Relaxed crystal structures

Ca3AsN (Pnma), relaxed in HSE06:
{"group": "Pnma", "cell": {"a": 6.708, "b": 9.516, "c": 6.709}, "sites": [["Ca", "4c", 0.006, 0.25, 0.0383], ["Ca", "8d", 0.2193, 0.0198, 0.7193], ["As", "4c", 0.484, 0.25, -0.0019], ["N", "4a", 0, 0, 0]]}

Ca3CTe (Pm-3m), relaxed in HSE06:
{"group": "Pm-3m", "cell": {"a": 5.021}, "sites": [["Ca", "3d", 0.5, 0, 0], ["Te", "1b", 0.5, 0.5, 0.5], ["C", "1a", 0, 0, 0]]}

Ca3PN (Pnma), relaxed in HSE06:
{"group": "Pnma", "cell": {"a": 6.704, "b": 9.404, "c": 6.614}, "sites": [["Ca", "4c", 0.0186, 0.25, 0.0655], ["Ca", "8d", 0.2089, 0.0347, 0.7088], ["P", "4c", 0.4623, 0.25, -0.0073], ["N", "4a", 0, 0, 0]]}

Ca3SbN (P63/mmc), relaxed in HSE06:
{"group": "P6_3/mmc", "cell": {"a": 6.873, "c": 11.456}, "sites": [["Ca", "6g", 0.5, 0, 0], ["Ca", "6h", 0.8185, 0.637, 0.25], ["Sb", "2a", 0, 0, 0], ["Sb", "2c", "1/3", "2/3", 0.25], ["N", "4f", "1/3", "2/3", 0.6152]]}

Ca3SbP (Pnma), relaxed in HSE06:
{"group": "Pnma", "cell": {"a": 7.805, "b": 10.59, "c": 7.445}, "sites": [["Ca", "4c", 0.0465, 0.25, 0.1097], ["Ca", "8d", 0.197, 0.0562, 0.6947], ["Sb", "4c", 0.4338, 0.25, -0.0184], ["P", "4a", 0, 0, 0]]}
